Relaxed surfaces of MnPd5 (Cmmm)

Miller indices refer to the conventional cell with roughly a = 3.9 Å, b = 11.9 Å, c = 3.9 Å. A slab's termination, or an adsorbate's site, needn't be the most stable one. Unless it was free, the lattice is the bulk crystal's, which may come from another functional.

A (131) slab (5 Mn and 25 Pd atoms, net moment 28.9 μB), relaxed in r2SCAN:
30
Lattice="5.508 0 0 -1.3911 7.1903 0 0 0 23.3342" pbc="T T F"
Pd -0.015 1.559 7.17
Mn 2.742 1.588 7.218
Pd 4.109 3.938 7.165
Pd 1.366 3.961 7.178
Pd -0.022 6.393 7.185
Pd 2.744 6.378 7.174
Pd 1.367 2.371 9.405
Pd 4.126 2.394 9.422
Pd -0.011 4.804 9.442
Pd 2.74 4.815 9.437
Pd 1.361 7.18 9.415
Mn 4.114 7.188 9.385
Pd 4.139 0.785 11.633
Pd 1.383 0.804 11.655
Pd -0.003 3.24 11.701
Pd 2.753 3.222 11.679
Mn 1.372 5.608 11.667
Pd 4.126 5.608 11.667
Pd 0.01 1.632 13.912
Pd 2.769 1.655 13.929
Pd 1.383 4.036 13.919
Mn 4.139 4.028 13.949
Pd 0.005 6.402 13.897
Pd 2.755 6.412 13.892
Mn 1.393 2.438 16.116
Pd 2.767 4.823 16.149
Pd 0.027 0.088 16.169
Pd 2.77 0.064 16.156
Pd 4.151 2.467 16.164
Pd 0.001 4.838 16.16

A (010) slab (2 Mn and 10 Pd atoms, net moment 11.3 μB), relaxed in r2SCAN:
12
Lattice="3.8881 0 0 0 3.9014 0 0 0 24.0726" pbc="T T F"
Pd 1.944 0 7.194
Pd 0 1.951 7.181
Mn 0 0 9.076
Pd 1.944 1.951 9.1
Pd 1.944 0 11.022
Pd 0 1.951 11.052
Pd 1.944 1.951 13.02
Pd 0 0 13.051
Mn 1.944 0 14.997
Pd 0 1.951 14.972
Pd 0 0 16.879
Pd 1.944 1.951 16.891

A (001) slab (3 Mn and 15 Pd atoms, net moment 16.9 μB), relaxed in r2SCAN with the first 6 atoms held:
18
Lattice="3.8881 0 0 -1.944 5.8852 0 0 0 24.0335" pbc="T T F"
Pd 1.944 0 11.041
Pd 0 1.954 11.041
Pd 1.944 3.931 11.041
Mn 0 0 12.992
Pd 1.944 1.929 12.992
Pd 0 3.956 12.992
Pd 1.944 0 7.189
Pd 0 1.945 7.185
Pd 1.944 3.94 7.185
Mn 0 0 9.068
Pd 1.944 1.936 9.099
Pd 0 3.949 9.099
Pd 1.944 0 14.938
Pd 0 1.952 14.942
Pd 1.944 3.934 14.942
Mn 0 0 16.828
Pd 1.944 1.918 16.882
Pd 0 3.967 16.882

A (151) slab (6 Mn and 30 Pd atoms, net moment 34.6 μB), relaxed in r2SCAN:
36
Lattice="5.508 0 0 1.3535 9.0575 0 0 0 24.4079" pbc="T T F"
Pd 2.718 8.901 7.249
Pd 5.477 8.912 7.239
Mn 2.744 2.102 7.818
Pd 5.5 2.116 7.76
Pd 4.105 4.38 8.332
Pd 1.371 4.4 8.353
Pd 2.74 6.716 8.869
Pd 5.483 6.735 8.887
Mn 5.503 0.008 9.523
Pd 4.1 9.025 9.552
Pd 1.369 2.305 10.12
Pd 4.126 2.321 10.138
Pd 2.743 4.673 10.745
Pd 5.495 4.661 10.744
Mn 4.119 6.946 11.284
Pd 1.368 6.962 11.277
Pd 1.381 0.217 11.898
Pd 4.14 0.203 11.868
Pd 2.755 2.56 12.51
Pd 5.504 2.574 12.54
Mn 1.37 4.889 13.124
Pd 4.121 4.873 13.131
Pd 2.746 7.162 13.663
Pd 5.502 7.173 13.664
Pd 2.767 0.472 14.288
Pd 5.518 0.456 14.27
Pd 1.389 2.81 14.856
Mn 4.14 2.769 14.885
Pd 2.749 5.119 15.539
Pd 5.514 5.1 15.521
Pd 4.119 7.435 16.055
Pd 1.384 7.455 16.076
Mn 1.392 0.675 16.589
Pd 4.143 0.661 16.648
Pd 2.771 2.934 17.159
Pd 5.52 2.923 17.169
